Relaxed crystal structures

MnGaAlO4 (Imma), relaxed in r2SCAN+U:
{"group": "Imma", "cell": {"a": 5.938, "b": 5.751, "c": 8.397}, "sites": [["Mn", "4a", 0, 0, 0], ["Al", "4d", 0.25, 0.25, 0.75], ["Ga", "4e", 0, 0.25, 0.3885], ["O", "8h", 0, 0.9796, 0.2553], ["O", "8i", 0.2551, 0.25, 0.9743]]}

NiMnGeO4 (Imma), relaxed in r2SCAN+U:
{"group": "Imma", "cell": {"a": 6.013, "b": 5.869, "c": 8.394}, "sites": [["Mn", "4a", 0, 0, 0], ["Ni", "4d", 0.25, 0.25, 0.75], ["Ge", "4e", 0, 0.25, 0.3803], ["O", "8h", 0, 0.001, 0.2571], ["O", "8i", 0.2592, 0.25, 0.9978]]}

MnFeCrO4 (Imma), relaxed in r2SCAN+U:
{"group": "Imma", "cell": {"a": 5.97, "b": 5.935, "c": 8.519}, "sites": [["Mn", "4a", 0, 0, 0], ["Cr", "4d", 0.25, 0.25, 0.75], ["Fe", "4e", 0, 0.25, 0.385], ["O", "8h", 0, 0.9789, 0.2518], ["O", "8i", 0.2469, 0.25, 0.9836]]}

MnFeAlO4 (Imma), relaxed in r2SCAN+U:
{"group": "Imma", "cell": {"a": 5.671, "b": 5.813, "c": 8.75}, "sites": [["Mn", "4a", 0, 0, 0], ["Al", "4d", 0.25, 0.25, 0.75], ["Fe", "4e", 0, 0.25, 0.3674], ["O", "8h", 0, 0.9662, 0.2498], ["O", "8i", 0.229, 0.25, 0.9738]]}

MnFeGaO4 (Cm), relaxed in r2SCAN+U:
{"group": "Im", "cell": {"a": 6.059, "b": 5.986, "c": 8.391, "beta": 89.92}, "sites": [["Mn", "2a", 0, 0, 0], ["Fe", "2a", 0.5004, 0, 0.0016], ["Ga", "4b", 0.2504, 0.25, 0.7502], ["Mn", "2a", 0.2504, 0, 0.3744], ["Fe", "2a", 0.7479, 0, 0.6259], ["O", "2a", 0.9744, 0, 0.2289], ["O", "2a", 0.5325, 0, 0.243], ["O", "2a", 0.0239, 0, 0.7708], ["O", "2a", 0.4702, 0, 0.7578], ["O", "4b", 0.2578, 0.2331, 0.9849], ["O", "4b", 0.7424, 0.2301, 0.0162]]}
